Relaxed surfaces of UH2P2O6 (P-3m1)

Miller indices refer to the conventional cell with roughly a = 5.7 Å, c = 5.4 Å. A slab's termination, or an adsorbate's site, needn't be the most stable one. Unless it was free, the lattice is the bulk crystal's, which may come from another functional.

A (0001) slab (8 H, 24 O, 8 P and 4 U atoms), relaxed in r2SCAN+rVV10:
44
Lattice="5.727 0 0 0 10.0488 0 0 0 26.7777" pbc="T T F"
H 0 3.35 7.696
H 2.863 8.375 7.696
P 0 3.336 9.095
P 2.863 8.361 9.095
O 0 1.873 9.517
O 1.264 4.068 9.537
O 4.463 4.068 9.537
O 2.863 6.898 9.517
O 1.6 9.092 9.538
O 4.127 9.092 9.538
U 0 0.006 10.779
U 2.863 5.03 10.779
O 1.601 0.967 12.011
O 4.126 0.967 12.011
O 2.863 3.159 12.026
O 1.262 5.992 12.011
O 4.464 5.992 12.011
O 0 8.184 12.027
P 2.863 1.699 12.462
P 0 6.723 12.462
H 0 3.396 12.918
H 2.863 8.419 12.918
H 2.863 1.69 13.86
H 0 6.713 13.86
P 0 3.386 14.316
P 2.863 8.41 14.316
O 0 1.925 14.751
O 1.262 4.117 14.767
O 4.464 4.117 14.767
O 2.863 6.95 14.752
O 1.601 9.142 14.766
O 4.126 9.142 14.766
U 0 0.055 15.998
U 2.863 5.079 15.999
O 1.6 1.017 17.24
O 4.127 1.017 17.24
O 1.264 6.042 17.24
O 4.463 6.042 17.24
O 2.863 3.212 17.261
O 0 8.236 17.26
P 2.863 1.748 17.683
P 0 6.773 17.683
H 2.863 1.735 19.081
H 0 6.759 19.081
